Relaxed point defects in ScIr3B4 (P63/m)

Each is one defect in a periodic cell, named by the atoms that it adds and removes. Nearby atoms may have rearranged, and its site needn't be the most stable one. Unless it was free, the lattice is the bulk crystal's, which may come from another functional.

One interstitial H atom (B16HIr12Sc4), relaxed in r2SCAN with the lattice free:
33
Lattice="0 0 -6.9257 -3.8051 -6.5846 0 -3.8101 6.5875 0" pbc="T T T"
Sc -3.8 -2.197 -6.066
B -4.375 0.339 -6.069
Ir -2.224 0.513 -6.083
Ir -6.064 1.668 -6.061
B -1.907 2.668 -6.122
B -5.143 3.616 -6.067
Ir -3.139 4.41 -6.068
B -7.56 -0.054 -5.197
Ir -4.486 -4.354 -4.332
B -2.474 -3.604 -4.332
B -5.714 -2.618 -4.332
Ir -1.527 -1.657 -4.332
Ir -5.379 -0.506 -4.332
B -3.253 -0.393 -4.332
H -2.09 1.101 -4.332
Sc -3.842 2.227 -4.332
B -7.56 -0.054 -3.468
Sc -3.8 -2.197 -2.599
B -4.375 0.339 -2.596
Ir -2.224 0.513 -2.581
Ir -6.064 1.668 -2.603
B -5.143 3.616 -2.598
Ir -3.139 4.41 -2.596
B -1.907 2.668 -2.542
B -7.603 0.011 -1.737
Ir -4.457 -4.429 -0.869
B -2.468 -3.615 -0.869
B -5.699 -2.651 -0.869
Ir -1.566 -1.675 -0.869
Ir -5.391 -0.512 -0.869
B -3.264 -0.351 -0.869
Sc -3.824 2.196 -0.869
B -7.603 0.011 -0.002
